Relaxed surfaces of ZnHfO3 (R-3)

Miller indices refer to the conventional cell with roughly a = 5.3 Å, c = 14.2 Å. A slab's termination, or an adsorbate's site, needn't be the most stable one. Unless it was free, the lattice is the bulk crystal's, which may come from another functional.

A (0001) slab with F added as an adsorbate (1 F, 4 Hf, 12 O and 4 Zn atoms, net moment 1 μB), relaxed in r2SCAN with the first 11 atoms held:
21
Lattice="5.3342 0 0 -2.6671 4.6196 0 0 0 23.5488" pbc="T T F"
Zn 0 0 6.851
O 1.867 0.086 7.055
O 4.326 1.574 7.055
O 1.808 2.96 7.055
Hf 0 3.08 7.914
Hf 2.667 1.54 8.381
O 0.842 1.673 9.309
O -1.639 3.054 9.309
O 0.797 4.512 9.309
Zn 0 0 10.152
Zn 0 3.08 10.897
O 1.619 0.045 11.684
O 4.49 1.385 11.689
O 1.896 3.19 11.688
Hf 2.675 1.526 12.656
Hf 2.669 4.604 13.116
O 3.494 0.057 13.885
O 0.946 1.599 13.902
O 3.524 2.98 13.894
Zn 0 3.063 14.681
F -0.356 3.652 16.328

A (0001) slab with F added as an adsorbate (1 F, 4 Hf, 12 O and 4 Zn atoms, net moment 1 μB), relaxed in r2SCAN with the first 11 atoms held:
21
Lattice="5.3342 0 0 -2.6671 4.6196 0 0 0 23.5488" pbc="T T F"
Zn 0 0 6.851
O 1.867 0.086 7.055
O 4.326 1.574 7.055
O 1.808 2.96 7.055
Hf 0 3.08 7.914
Hf 2.667 1.54 8.381
O 0.842 1.673 9.309
O -1.639 3.054 9.309
O 0.797 4.512 9.309
Zn 0 0 10.152
Zn 0 3.08 10.897
O -0.776 1.344 11.647
O 1.848 3.213 11.721
O -1.074 4.591 11.75
Hf 2.734 1.522 12.441
Hf 2.677 4.6 13.267
O 0.934 1.821 13.691
O 3.447 2.835 13.838
O 3.46 0.172 13.896
Zn -0.169 3.278 14.365
F 0.749 0.279 15.195

A (0001) slab (4 Hf, 12 O and 4 Zn atoms), relaxed in r2SCAN with the first 11 atoms held:
20
Lattice="5.3342 0 0 -2.6671 4.6196 0 0 0 23.5488" pbc="T T F"
Zn 0 0 6.851
O 1.867 0.086 7.055
O 4.326 1.574 7.055
O 1.808 2.96 7.055
Hf 0 3.08 7.914
Hf 2.667 1.54 8.381
O 0.842 1.673 9.309
O -1.639 3.054 9.309
O 0.797 4.512 9.309
Zn 0 0 10.152
Zn 0 3.08 10.897
O 1.636 0.025 11.742
O 4.491 1.41 11.743
O 1.864 3.188 11.743
Hf 2.664 1.54 12.672
Hf 5.332 0.001 13.134
O 3.522 0.12 13.993
O 1.007 1.507 13.995
O 3.465 2.994 13.994
Zn -0.003 3.08 14.198

A (0001) slab (4 Hf, 12 O and 4 Zn atoms), relaxed in HSE06+D4 with the first 11 atoms held:
20
Lattice="5.3342 0 0 -2.6671 4.6196 0 0 0 23.5488" pbc="T T F"
Zn 0 0 6.851
O 1.867 0.086 7.055
O 4.326 1.574 7.055
O 1.808 2.96 7.055
Hf 0 3.08 7.914
Hf 2.667 1.54 8.381
O 0.842 1.673 9.309
O -1.639 3.054 9.309
O 0.797 4.512 9.309
Zn 0 0 10.152
Zn 0 3.08 10.897
O 1.638 0.028 11.738
O 4.491 1.405 11.738
O 1.872 3.187 11.738
Hf 2.667 1.54 12.659
Hf 0 0 13.122
O 3.526 0.12 13.976
O 1.008 1.506 13.976
O 3.467 2.994 13.976
Zn 0 3.08 14.195

A (0001) slab with F added as an adsorbate (1 F, 4 Hf, 12 O and 4 Zn atoms, net moment 1 μB), relaxed in HSE06+D4 with the first 11 atoms held:
21
Lattice="5.3342 0 0 -2.6671 4.6196 0 0 0 23.5488" pbc="T T F"
Zn 0 0 6.851
O 1.867 0.086 7.055
O 4.326 1.574 7.055
O 1.808 2.96 7.055
Hf 0 3.08 7.914
Hf 2.667 1.54 8.381
O 0.842 1.673 9.309
O -1.639 3.054 9.309
O 0.797 4.512 9.309
Zn 0 0 10.152
Zn 0 3.08 10.897
O 4.552 1.342 11.651
O 1.848 3.205 11.721
O -1.078 4.594 11.754
Hf 2.732 1.521 12.432
Hf 2.66 4.586 13.24
O 0.915 1.815 13.697
O 3.433 2.833 13.832
O 3.448 0.165 13.879
Zn -0.191 3.285 14.383
F 0.734 0.3 15.164
